Relaxed structures from a DFT study of an O vacancy near the interface of SiO2 on the polar faces of GaN

They can include metastable forms and reference structures, such as a clean host or a free molecule. Learned potentials proposed many of the starting structures, and made any amorphous part.

A periodic cell (Ga79H6N75O72Si33, charge +1, net moment 1 μB), relaxed in r2SCAN:
265
Lattice="11.4786 0 0 -0.4415 11.4701 0 0.483 -0.349 25.1699" pbc="T T T"
N 8.401 7.213 0.486
N 4.561 11.08 0.622
N 9.359 4.158 0.657
N 6.214 4.888 0.728
N 3.181 5.729 0.718
N 0.08 6.438 0.736
N 5.343 8.018 0.659
N 2.275 8.745 0.731
N 1.897 0.302 0.751
N 10.331 1.145 0.831
N 1.005 3.411 0.8
N 10.693 9.521 0.814
N 7.183 1.916 0.874
N 7.682 10.345 0.852
N 4.094 2.683 0.967
Ga 7.995 5.415 1.247
Ga 10.21 7.701 1.27
Ga 7.159 8.541 1.338
Ga 4.066 9.345 1.347
Ga 6.725 0.113 1.395
Ga 3.689 0.842 1.365
Ga 0.593 1.614 1.421
Ga 8.985 2.393 1.389
Ga 2.75 3.953 1.43
Ga 11.096 4.677 1.356
Ga 4.97 6.195 1.381
Ga 1.813 6.964 1.426
Ga 0.978 10.027 1.431
Ga 5.868 3.176 1.508
Ga 9.433 10.862 1.47
N 8.041 5.475 3.232
N 10.226 7.75 3.248
N 6.725 0.108 3.345
N 3.649 0.863 3.331
N 8.945 2.407 3.344
N 11.129 4.688 3.304
N 4.959 6.244 3.31
N 1.864 6.999 3.343
N 7.158 8.517 3.277
N 4.076 9.299 3.291
N 0.989 10.043 3.343
N 0.583 1.639 3.354
N 5.853 3.176 3.42
N 2.75 3.955 3.354
N 9.398 10.822 3.393
Ga 9.353 4.208 3.949
Ga 0.073 6.481 3.948
Ga 8.478 7.237 3.942
Ga 1.89 0.359 3.996
Ga 10.283 1.147 4.002
Ga 7.183 1.888 4
Ga 4.07 2.657 4
Ga 0.982 3.434 3.982
Ga 6.298 4.979 3.977
Ga 3.204 5.73 3.989
Ga 5.398 8.025 3.966
Ga 2.324 8.788 3.986
Ga 10.7 9.515 3.978
Ga 7.614 10.304 3.972
Ga 4.527 11.074 3.996
N 1.876 0.365 5.933
N 10.275 1.147 5.946
N 7.162 1.902 5.932
N 4.061 2.675 5.944
N 0.98 3.438 5.911
N 9.353 4.226 5.895
N 6.288 4.988 5.918
N 3.217 5.739 5.916
N 0.1 6.499 5.899
N 8.485 7.26 5.896
N 5.409 8.031 5.917
N 2.331 8.81 5.925
N 10.724 9.538 5.915
N 7.619 10.309 5.92
N 4.528 11.078 5.942
Ga 8.927 2.435 6.534
Ga 11.128 4.703 6.539
Ga 1.888 7.015 6.526
Ga 6.743 0.118 6.576
Ga 3.634 0.881 6.574
Ga 0.575 1.657 6.579
Ga 5.844 3.201 6.555
Ga 2.73 3.97 6.567
Ga 8.039 5.489 6.593
Ga 4.972 6.251 6.595
Ga 10.246 7.773 6.558
Ga 7.174 8.534 6.582
Ga 4.097 9.297 6.599
Ga 0.993 10.065 6.6
Ga 9.396 10.809 6.554
N 1.918 7.034 8.445
N 6.752 0.129 8.526
N 3.628 0.891 8.516
N 0.592 1.659 8.527
N 8.912 2.445 8.458
N 5.831 3.219 8.496
N 2.7 3.998 8.5
N 11.128 4.7 8.476
N 4.978 6.262 8.547
N 10.25 7.788 8.5
N 7.186 8.548 8.537
N 9.423 10.804 8.496
N 8.022 5.497 8.55
N 4.114 9.306 8.561
N 1.002 10.081 8.567
Ga 10.254 1.165 9.027
Ga 0.147 6.508 9.009
Ga 7.154 1.941 9.131
Ga 4.036 2.72 9.067
Ga 9.36 4.211 9.138
Ga 4.534 11.124 9.138
Ga 1.892 0.388 9.246
Ga 0.961 3.448 9.205
Ga 6.255 4.974 9.245
Ga 3.201 5.76 9.192
Ga 8.498 7.273 9.205
Ga 5.45 8.02 9.22
Ga 2.322 8.785 9.164
Ga 10.732 9.535 9.225
Ga 7.664 10.333 9.174
N 10.221 1.186 10.899
N 3.974 2.763 10.945
N 0.221 6.524 10.868
N 7.118 1.96 11.072
N 9.347 4.212 11.076
N 3.218 5.765 11.112
N 2.365 8.801 11.111
N 7.734 10.368 11.114
N 4.526 11.154 11.117
N 0.887 3.431 11.224
N 8.501 7.272 11.17
N 5.48 8.056 11.23
N 1.918 0.409 11.292
N 6.209 4.959 11.25
N 10.782 9.491 11.262
Ga 4.121 9.343 11.5
Ga 11.095 4.852 11.615
Ga 6.795 0.165 11.694
Ga 3.737 1.053 11.737
Ga 0.419 1.573 11.732
Ga 8.911 2.42 11.669
Ga 5.713 3.126 11.719
Ga 10.341 7.598 11.679
Ga 9.528 10.912 11.689
Ga 2.709 3.999 11.804
Ga 8.006 5.458 11.774
Ga 1.885 6.998 11.802
Ga 7.269 8.618 11.889
Ga 1.088 10.039 11.94
Ga 4.909 6.274 11.96
O 10.613 6.096 13.045
O 10.976 0.367 13.189
O 4.897 2.095 13.195
H 2.73 3.934 13.328
H 1.674 6.939 13.311
O 6.659 -0.16 13.433
O 8.931 2.009 13.433
O 8.164 5.37 13.567
O 7.44 8.948 13.678
O 1.458 9.799 13.69
O 4.814 6.432 13.778
Si 9.594 5.63 14.238
Si 9.832 0.961 14.257
Si 7.101 10.368 14.391
O 8.522 11.138 14.736
Si 4.996 2.492 14.79
O 6.09 3.706 14.857
O 10.157 4.278 14.892
O 3.18 8.133 14.925
O 3.559 10.701 14.934
Si 2.397 9.549 14.962
Si 3.957 6.726 15.116
O 2.85 5.534 15.317
O 9.636 6.862 15.289
O 3.557 2.961 15.356
O 10.586 1.726 15.467
O 1.014 3.539 15.596
O 5.519 1.258 15.669
O 6.12 10.259 15.691
Si 10.927 3.263 15.881
Si 2.511 4.069 15.909
Si 4.782 11.152 15.908
O 7.393 5.873 16.053
Si 6.8 4.347 16.168
O 1.565 9.632 16.34
Si 8.529 6.988 16.447
O 4.829 6.834 16.52
O 7.933 3.329 16.705
O 8.149 8.552 16.672
O 10.486 9.786 16.767
O 5.633 4.473 17.297
O 10.413 3.486 17.416
O 4.287 10.982 17.43
O 2.565 4.167 17.503
Si 0.465 9.675 17.497
Si 9.025 9.678 17.463
O 8.148 11.029 17.638
Si 5.287 5.973 17.838
O 9.136 6.538 17.881
Si 8.902 3.28 18.015
O 0.555 8.319 18.429
O 0.636 11.025 18.409
O 6.611 6.452 18.698
O 8.784 1.879 18.79
Si 4.997 0.038 18.928
Si 8.102 0.428 18.931
Si 2.726 4.941 18.892
O 4.046 5.888 18.869
O 6.51 0.565 19.037
O 9.417 9.282 18.998
O 8.399 4.407 19.078
Si 8.152 6.01 19.058
O 4.013 1.293 19.249
O 1.437 5.875 19.208
Si 1.013 7.363 19.668
Si 2.768 9.542 19.829
O 4.264 10.203 19.894
Si 1.132 -0.018 19.984
O 2.898 3.756 19.956
O 1.607 1.51 20.236
Si 3.096 2.189 20.251
O 8.153 11.154 20.295
O 2.351 8.038 20.363
Si 9.43 10.17 20.361
O 8.617 6.648 20.465
O 10.707 11.139 20.595
O 11.254 7.212 20.735
O 1.794 10.519 20.721
Si 9.754 7.428 21.305
O 9.409 9.002 21.471
O 3.876 2.258 21.666
O 5.367 0.147 22.332
Si 4.766 1.552 22.784
O 9.616 6.846 22.851
O 5.461 8.972 23.316
O 1.159 0.456 23.492
O 11.007 4.649 23.487
O 4.977 4.904 23.461
O 9.972 2.205 23.561
O 5.878 2.433 23.569
O 8.346 4.343 23.591
O 2.274 4.989 23.561
O 6.877 6.588 23.627
O 1.299 7.63 23.602
O 2.643 9.925 23.715
O 7.686 -0.24 23.839
O 8.076 8.653 23.82
O 9.811 10.569 23.808
Ga 5.496 10.719 23.773
O 3.657 1.079 23.939
Ga 6.561 4.119 23.945
Ga 0.722 5.893 23.948
Si 8.446 7.093 23.93
O 3.931 7.175 23.862
Ga 10.93 0.76 24.023
Si 9.797 3.737 23.999
Si 2.51 -0.034 24.149
Si 3.667 5.449 24.119
Si 5.663 7.621 24.074
Si 2.595 8.358 24.154
Si 8.344 10.17 24.255
H 1.528 3.078 24.946
H 7.623 1.524 25.02
H 11.133 9.285 24.966
H 4.668 2.346 25.122

A periodic cell (Ga79H6N75O72Si33, charge +2), relaxed in HSE06:
265
Lattice="11.4786 0 0 -0.4415 11.4701 0 0.483 -0.349 25.1699" pbc="T T T"
N 8.428 7.202 0.483
N 9.389 4.149 0.647
N 4.574 11.082 0.626
N 1.872 0.323 0.657
N 6.24 4.879 0.744
N 3.208 5.727 0.729
N 0.111 6.448 0.736
N 5.371 8.014 0.673
N 2.306 8.747 0.733
N 10.353 1.144 0.821
N 1.024 3.424 0.799
N 10.708 9.518 0.814
N 7.203 1.908 0.884
N 7.7 10.338 0.863
N 4.095 2.669 0.956
Ga 8.02 5.407 1.258
Ga 10.232 7.695 1.283
Ga 6.743 0.11 1.416
Ga 3.699 0.84 1.37
Ga 0.609 1.642 1.427
Ga 8.993 2.404 1.409
Ga 2.77 3.955 1.443
Ga 11.117 4.691 1.363
Ga 4.996 6.189 1.397
Ga 1.84 6.963 1.438
Ga 7.185 8.525 1.351
Ga 4.096 9.339 1.362
Ga 0.993 10.028 1.411
Ga 5.875 3.165 1.514
Ga 9.45 10.85 1.488
N 8.059 5.47 3.233
N 10.241 7.748 3.249
N 3.652 0.856 3.316
N 0.595 1.639 3.341
N 8.962 2.405 3.344
N 11.143 4.69 3.302
N 4.976 6.241 3.317
N 1.88 6.999 3.347
N 7.176 8.512 3.281
N 4.094 9.297 3.294
N 1.005 10.05 3.318
N 6.738 0.104 3.351
N 5.863 3.17 3.419
N 2.764 3.954 3.357
N 9.412 10.824 3.394
Ga 1.898 0.357 4.001
Ga 10.296 1.146 4.013
Ga 7.194 1.886 4.009
Ga 4.081 2.655 4.005
Ga 0.995 3.438 3.987
Ga 9.37 4.209 3.96
Ga 6.314 4.974 3.985
Ga 3.221 5.73 3.999
Ga 0.089 6.481 3.957
Ga 8.494 7.233 3.953
Ga 5.416 8.02 3.979
Ga 2.337 8.79 3.988
Ga 10.717 9.514 3.98
Ga 7.626 10.298 3.984
Ga 4.538 11.07 4.003
N 1.883 0.365 5.926
N 10.284 1.146 5.944
N 7.172 1.9 5.931
N 4.07 2.671 5.94
N 0.987 3.437 5.906
N 9.363 4.224 5.896
N 6.299 4.985 5.918
N 3.226 5.738 5.917
N 0.109 6.497 5.898
N 8.494 7.257 5.898
N 5.419 8.029 5.92
N 2.339 8.81 5.921
N 10.733 9.536 5.909
N 7.628 10.305 5.922
N 4.535 11.076 5.938
Ga 8.936 2.435 6.541
Ga 11.136 4.702 6.545
Ga 1.896 7.013 6.529
Ga 6.751 0.116 6.58
Ga 3.641 0.878 6.576
Ga 0.583 1.657 6.582
Ga 5.853 3.199 6.558
Ga 2.737 3.968 6.568
Ga 8.048 5.488 6.601
Ga 4.982 6.248 6.602
Ga 10.254 7.771 6.563
Ga 7.184 8.53 6.593
Ga 4.106 9.294 6.603
Ga 1 10.063 6.601
Ga 9.404 10.806 6.558
N 1.918 7.03 8.443
N 6.756 0.126 8.523
N 3.633 0.888 8.509
N 0.594 1.658 8.52
N 8.916 2.445 8.457
N 5.836 3.218 8.493
N 2.702 3.995 8.494
N 11.13 4.698 8.475
N 4.983 6.259 8.547
N 10.251 7.786 8.5
N 7.19 8.545 8.543
N 9.424 10.802 8.493
N 8.027 5.498 8.551
N 4.121 9.302 8.559
N 1.004 10.079 8.558
Ga 10.257 1.163 9.024
Ga 0.147 6.505 9.013
Ga 7.158 1.939 9.129
Ga 4.039 2.719 9.059
Ga 9.363 4.212 9.145
Ga 4.538 11.121 9.136
Ga 1.893 0.388 9.236
Ga 0.962 3.447 9.205
Ga 6.263 4.973 9.249
Ga 3.205 5.757 9.188
Ga 8.502 7.271 9.217
Ga 5.455 8.014 9.229
Ga 2.325 8.781 9.153
Ga 10.734 9.533 9.221
Ga 7.666 10.33 9.179
N 10.22 1.185 10.892
N 3.972 2.763 10.932
N 0.208 6.518 10.872
N 7.117 1.958 11.065
N 9.344 4.214 11.08
N 3.218 5.761 11.105
N 2.366 8.796 11.091
N 7.733 10.368 11.118
N 4.523 11.149 11.114
N 0.878 3.429 11.214
N 6.218 4.957 11.246
N 8.499 7.273 11.182
N 5.476 8.05 11.242
N 10.776 9.49 11.249
N 1.915 0.412 11.269
Ga 4.117 9.337 11.491
Ga 11.089 4.849 11.624
Ga 6.792 0.166 11.691
Ga 3.732 1.053 11.71
Ga 0.417 1.573 11.721
Ga 8.91 2.418 11.662
Ga 5.712 3.129 11.707
Ga 10.338 7.597 11.683
Ga 9.529 10.915 11.684
Ga 2.702 3.995 11.791
Ga 8.011 5.457 11.797
Ga 1.882 6.996 11.785
Ga 7.266 8.623 11.902
Ga 1.085 10.039 11.897
Ga 4.909 6.256 11.963
O 10.611 6.085 13.064
O 10.97 0.382 13.181
O 4.893 2.147 13.18
H 2.69 3.929 13.32
H 1.646 6.925 13.295
O 6.661 -0.138 13.432
O 8.946 2.03 13.426
O 8.176 5.379 13.592
O 1.463 9.808 13.639
O 7.422 8.973 13.691
O 4.808 6.299 13.789
Si 9.833 0.978 14.253
Si 9.599 5.64 14.273
Si 7.098 10.398 14.396
O 3.262 8.124 14.731
O 8.523 11.158 14.735
Si 4.976 2.552 14.769
O 6.058 3.771 14.857
Si 2.435 9.506 14.863
O 3.558 10.692 14.881
O 10.139 4.306 14.977
Si 3.928 6.692 15.083
O 3.522 2.993 15.321
O 2.777 5.55 15.339
O 9.638 6.876 15.322
O 10.567 1.733 15.476
O 5.493 1.298 15.62
O 0.967 3.539 15.699
O 6.115 10.311 15.7
Si 2.476 4.071 15.926
Si 4.762 11.195 15.85
Si 10.875 3.256 15.95
Si 6.758 4.457 16.148
O 7.345 5.995 16.066
O 1.608 9.419 16.236
O 4.721 6.862 16.53
Si 8.546 7.043 16.488
O 7.886 3.449 16.7
O 8.343 8.638 16.769
O 10.641 10.014 16.884
O 5.587 4.536 17.275
Si 0.569 9.405 17.438
O 4.2 11.074 17.352
O 10.315 3.406 17.487
O 2.609 4.118 17.518
Si 9.169 9.803 17.552
O 8.157 11.051 17.726
Si 5.196 6.006 17.843
O 9.064 6.529 17.932
Si 8.776 3.305 18.047
O 0.354 7.902 18.056
O 6.51 6.496 18.703
O 1.258 10.249 18.669
O 8.477 1.92 18.808
Si 4.826 -0.001 18.885
Si 2.689 4.881 18.911
O 3.977 5.867 18.901
Si 7.992 0.402 18.996
O 8.304 4.435 19.129
Si 8.035 6.034 19.078
O 9.664 9.512 19.091
O 6.391 0.288 19.165
O 1.358 5.733 19.244
O 3.908 1.29 19.286
Si 0.805 7.222 19.46
O 3.776 10.183 19.689
Si 2.244 9.722 19.857
O 2.811 3.705 19.996
O 2.032 8.134 20.04
O 8.649 -0.222 20.36
Si 3.203 2.22 20.402
O 8.443 6.739 20.475
Si 9.501 10.3 20.493
O 11.085 7.16 20.573
O 1.818 1.508 20.949
O 11.151 -0.167 21.005
O 1.705 10.395 21.243
Si 9.656 7.449 21.259
Si 1.165 0.151 21.479
O 9.419 9.04 21.498
O 4.263 2.429 21.603
O 5.376 0.135 22.391
Si 4.876 1.585 22.799
O 9.582 6.846 22.803
O 1.166 0.268 23.227
O 5.484 8.957 23.337
O 10.111 2.253 23.49
O 11.02 4.712 23.495
O 5.001 4.855 23.483
O 8.377 4.311 23.59
O 2.309 4.983 23.576
O 6.894 6.566 23.648
O 1.364 7.642 23.59
O 5.956 2.383 23.692
O 2.734 9.918 23.736
O 7.729 -0.254 23.841
O 3.557 1.172 23.78
O 8.085 8.637 23.837
O 9.835 10.55 23.829
Ga 5.54 10.694 23.803
Si 8.463 7.075 23.93
O 3.977 7.154 23.875
Si 9.843 3.763 23.995
Ga 6.6 4.114 23.974
Ga 0.774 5.911 23.955
Si 2.588 -0.061 24.096
Ga 10.848 0.757 24.07
Si 3.705 5.43 24.135
Si 5.698 7.61 24.096
Si 2.662 8.339 24.164
Si 8.36 10.142 24.279
H 1.559 3.12 24.95
H 7.62 1.522 25.034
H 11.135 9.269 24.969
H 4.69 2.349 25.115

A periodic cell (Ga79H6N75O72Si33, charge +1, net moment 1 μB), relaxed in HSE06:
265
Lattice="11.4786 0 0 -0.4415 11.4701 0 0.483 -0.349 25.1699" pbc="T T T"
N 8.421 7.221 0.485
N 4.574 11.087 0.649
N 9.374 4.168 0.67
N 6.229 4.888 0.736
N 3.197 5.733 0.735
N 0.1 6.45 0.747
N 5.362 8.019 0.68
N 2.295 8.75 0.746
N 1.912 0.326 0.784
N 1.017 3.422 0.818
N 10.711 9.534 0.826
N 10.337 1.156 0.852
N 7.195 1.919 0.89
N 7.694 10.349 0.868
N 4.108 2.685 0.977
Ga 8.008 5.423 1.248
Ga 10.227 7.712 1.276
Ga 7.178 8.543 1.343
Ga 6.741 0.117 1.413
Ga 3.704 0.85 1.392
Ga 0.599 1.628 1.44
Ga 8.994 2.405 1.404
Ga 2.764 3.956 1.442
Ga 11.11 4.69 1.366
Ga 4.986 6.194 1.391
Ga 1.831 6.971 1.436
Ga 4.084 9.347 1.362
Ga 0.997 10.038 1.439
Ga 5.879 3.18 1.518
Ga 9.446 10.87 1.48
N 8.051 5.481 3.235
N 11.139 4.695 3.312
N 4.971 6.247 3.318
N 10.237 7.755 3.253
N 7.171 8.52 3.283
N 4.089 9.302 3.303
N 6.737 0.111 3.358
N 3.662 0.867 3.35
N 0.591 1.646 3.369
N 8.954 2.414 3.356
N 5.863 3.18 3.428
N 2.761 3.959 3.364
N 1.876 7.003 3.352
N 1.002 10.048 3.351
N 9.409 10.827 3.401
Ga 8.49 7.241 3.946
Ga 1.899 0.364 4.004
Ga 10.291 1.152 4.009
Ga 7.192 1.893 4.007
Ga 4.082 2.663 4.01
Ga 0.991 3.441 3.989
Ga 9.363 4.215 3.954
Ga 6.311 4.983 3.982
Ga 3.216 5.734 3.995
Ga 0.084 6.487 3.953
Ga 5.412 8.027 3.972
Ga 2.335 8.792 3.994
Ga 10.712 9.52 3.982
Ga 7.626 10.305 3.978
Ga 4.54 11.076 4.007
N 1.884 0.367 5.937
N 7.17 1.904 5.936
N 0.987 3.442 5.915
N 9.361 4.229 5.898
N 6.297 4.99 5.921
N 3.224 5.742 5.92
N 0.108 6.502 5.902
N 8.493 7.261 5.898
N 5.418 8.032 5.921
N 2.34 8.812 5.931
N 10.732 9.539 5.917
N 7.627 10.309 5.924
N 4.537 11.078 5.949
N 10.282 1.149 5.951
N 4.07 2.678 5.951
Ga 8.935 2.438 6.534
Ga 11.135 4.706 6.54
Ga 1.895 7.016 6.528
Ga 6.752 0.12 6.577
Ga 3.641 0.882 6.575
Ga 0.582 1.659 6.579
Ga 5.853 3.204 6.557
Ga 2.737 3.972 6.568
Ga 8.046 5.492 6.594
Ga 4.98 6.252 6.596
Ga 10.253 7.774 6.558
Ga 7.183 8.534 6.584
Ga 4.105 9.297 6.602
Ga 1 10.067 6.6
Ga 9.404 10.81 6.553
N 1.921 7.033 8.445
N 6.758 0.129 8.523
N 3.633 0.89 8.514
N 0.597 1.658 8.524
N 8.917 2.445 8.455
N 5.837 3.22 8.496
N 2.704 3.998 8.498
N 11.132 4.7 8.475
N 8.025 5.497 8.55
N 4.982 6.261 8.546
N 10.253 7.787 8.499
N 7.191 8.546 8.537
N 9.427 10.802 8.493
N 4.12 9.304 8.563
N 1.006 10.08 8.563
Ga 10.259 1.164 9.018
Ga 0.15 6.507 9.006
Ga 7.16 1.941 9.125
Ga 4.041 2.72 9.059
Ga 9.364 4.211 9.133
Ga 4.54 11.124 9.131
Ga 1.896 0.387 9.239
Ga 0.965 3.447 9.199
Ga 6.26 4.975 9.245
Ga 3.206 5.759 9.187
Ga 8.503 7.271 9.204
Ga 5.455 8.016 9.217
Ga 2.324 8.784 9.158
Ga 10.736 9.534 9.218
Ga 7.668 10.332 9.168
N 10.224 1.183 10.888
N 3.976 2.76 10.934
N 0.217 6.519 10.865
N 7.119 1.959 11.064
N 9.347 4.208 11.067
N 3.219 5.762 11.106
N 2.368 8.8 11.102
N 7.737 10.366 11.106
N 4.527 11.151 11.108
N 0.884 3.426 11.212
N 6.211 4.958 11.249
N 8.502 7.268 11.17
N 5.479 8.053 11.225
N 10.78 9.486 11.249
N 1.921 0.406 11.281
Ga 4.123 9.341 11.48
Ga 11.095 4.846 11.605
Ga 6.797 0.163 11.681
Ga 3.739 1.051 11.72
Ga 0.422 1.57 11.715
Ga 8.914 2.415 11.657
Ga 5.713 3.124 11.707
Ga 10.341 7.593 11.672
Ga 9.532 10.91 11.674
Ga 2.706 3.994 11.788
Ga 8.011 5.451 11.774
Ga 1.886 6.997 11.788
Ga 7.267 8.618 11.878
Ga 1.085 10.035 11.924
Ga 4.906 6.27 11.96
O 10.613 6.074 13.041
O 10.974 0.364 13.169
O 4.884 2.108 13.18
H 2.713 3.918 13.316
H 1.661 6.932 13.3
O 6.664 -0.151 13.42
O 8.945 2.006 13.418
O 8.179 5.338 13.564
O 7.421 8.952 13.664
O 1.427 9.777 13.674
O 4.782 6.418 13.779
Si 9.834 0.952 14.24
Si 9.603 5.604 14.238
Si 7.096 10.372 14.375
O 8.522 11.13 14.711
Si 4.969 2.496 14.775
O 6.051 3.717 14.854
O 10.163 4.266 14.917
O 3.141 8.108 14.907
Si 2.385 9.533 14.928
O 3.565 10.666 14.851
Si 3.914 6.705 15.11
O 3.526 2.952 15.336
O 2.807 5.512 15.298
O 9.633 6.836 15.285
O 10.58 1.705 15.458
O 5.48 1.248 15.637
O 0.99 3.509 15.649
O 6.112 10.269 15.672
Si 10.902 3.232 15.905
Si 2.488 4.053 15.911
Si 4.756 11.139 15.853
O 7.35 5.911 16.029
Si 6.768 4.381 16.148
O 1.579 9.648 16.313
Si 8.517 6.992 16.429
O 4.761 6.815 16.528
O 8.214 8.575 16.631
O 7.907 3.372 16.675
O 10.526 9.916 16.821
O 5.617 4.484 17.29
O 10.358 3.416 17.436
O 4.205 10.956 17.351
O 2.587 4.162 17.499
Si 0.507 9.634 17.491
Si 9.049 9.704 17.453
O 8.141 11.028 17.631
Si 5.245 5.969 17.844
O 9.087 6.529 17.868
Si 8.83 3.269 18.009
O 0.515 8.197 18.266
O 0.895 10.806 18.555
O 6.57 6.46 18.692
O 8.607 1.878 18.775
Si 4.886 -0.035 18.862
Si 8.028 0.386 18.92
Si 2.705 4.915 18.899
O 4.03 5.854 18.9
O 6.435 0.372 19.033
Si 8.106 6.007 19.046
O 9.402 9.268 18.982
O 8.354 4.406 19.071
O 4.008 1.288 19.2
O 1.414 5.841 19.207
Si 0.958 7.347 19.571
O 4.023 10.147 19.76
O 2.845 3.712 19.949
Si 1.211 -0.134 20.084
Si 3.104 2.154 20.231
O 2.259 8.082 20.201
O 1.651 1.413 20.262
Si 9.421 10.163 20.335
O 8.158 11.161 20.279
O 8.574 6.646 20.45
O 10.722 11.095 20.546
O 11.204 7.23 20.652
Si 2.968 9.432 20.763
O 1.76 10.488 21.047
Si 9.722 7.43 21.269
O 9.378 9.002 21.451
O 3.918 2.236 21.626
O 5.347 0.122 22.363
Si 4.77 1.549 22.78
O 9.602 6.854 22.819
O 5.478 8.979 23.359
O 1.162 0.492 23.549
O 11.012 4.682 23.511
O 4.999 4.916 23.483
O 9.993 2.23 23.573
O 5.884 2.431 23.556
O 8.358 4.352 23.611
O 2.301 4.998 23.578
O 6.893 6.601 23.64
O 1.341 7.638 23.608
O 8.094 8.663 23.836
O 2.641 9.956 23.789
O 9.815 10.585 23.83
Ga 5.504 10.723 23.812
O 7.691 -0.236 23.865
O 3.654 1.112 23.939
Si 8.461 7.102 23.927
O 3.959 7.18 23.89
Ga 10.926 0.778 24.047
Si 9.812 3.756 24.014
Ga 6.575 4.11 23.951
Ga 0.755 5.903 23.962
Si 3.691 5.459 24.139
Si 5.683 7.622 24.1
Si 2.514 0.001 24.188
Si 2.627 8.373 24.168
Si 8.353 10.177 24.274
H 7.638 1.519 25.038
H 1.542 3.083 24.967
H 11.148 9.301 24.981
H 4.671 2.335 25.132
